Relaxed point defects in Ta2Nb5Co6 (R-3m)

Each is one defect in a periodic cell, named by the atoms that it adds and removes. Nearby atoms may have rearranged, and its site needn't be the most stable one. Unless it was free, the lattice is the bulk crystal's, which may come from another functional.

Ti in place of one Nb atom (Co24Nb19Ta8Ti), relaxed in r2SCAN:
52
Lattice="4.8631 -8.4231 0 5.1052 8.5629 -0.0118 4.933 -2.7673 8.7991" pbc="T T T"
Nb 2.435 -4.21 0.001
Ti 0.004 0.003 0.001
Nb 4.988 0.073 -0.004
Nb 2.557 4.284 -0.004
Nb 4.904 -5.606 0.314
Nb 2.46 -1.373 0.314
Nb 7.488 -1.292 0.305
Nb 5.028 2.903 0.314
Co 6.138 -7.687 2.043
Co 9.947 -1.297 2.048
Co 8.713 0.84 2.049
Co 7.397 -5.589 2.082
Co 3.713 -3.472 2.07
Co 6.15 -3.434 2.086
Co 8.696 -3.4 2.06
Co 4.965 -1.38 2.086
Co 3.721 0.777 2.082
Co 6.267 0.808 2.06
Co 7.52 2.902 2.075
Co 6.274 5.062 2.075
Ta 4.911 -5.594 3.066
Ta 2.474 -1.373 3.066
Ta 7.467 -1.304 3.06
Ta 5.034 2.906 3.064
Nb 7.367 -6.977 4.426
Nb 7.416 -4.138 4.375
Nb 4.937 -2.765 4.435
Nb 9.924 -2.69 4.416
Nb 4.988 0.068 4.375
Nb 9.973 0.143 4.356
Nb 7.495 1.516 4.416
Nb 7.545 4.356 4.363
Ta 9.878 -5.528 5.728
Ta 7.443 -1.319 5.73
Ta 12.438 -1.247 5.724
Ta 10.002 2.972 5.724
Co 8.637 -7.683 6.716
Co 7.391 -5.525 6.716
Co 6.198 -3.463 6.744
Co 8.644 -3.43 6.73
Co 11.191 -3.399 6.709
Co 4.963 -1.324 6.743
Co 9.946 -1.242 6.705
Co 6.215 0.778 6.73
Co 8.76 0.811 6.704
Co 11.197 0.849 6.721
Co 7.515 2.968 6.709
Co 8.774 5.065 6.748
Nb 9.882 -5.525 8.478
Nb 7.421 -1.331 8.484
Nb 12.451 -1.251 8.476
Nb 10.005 2.985 8.476
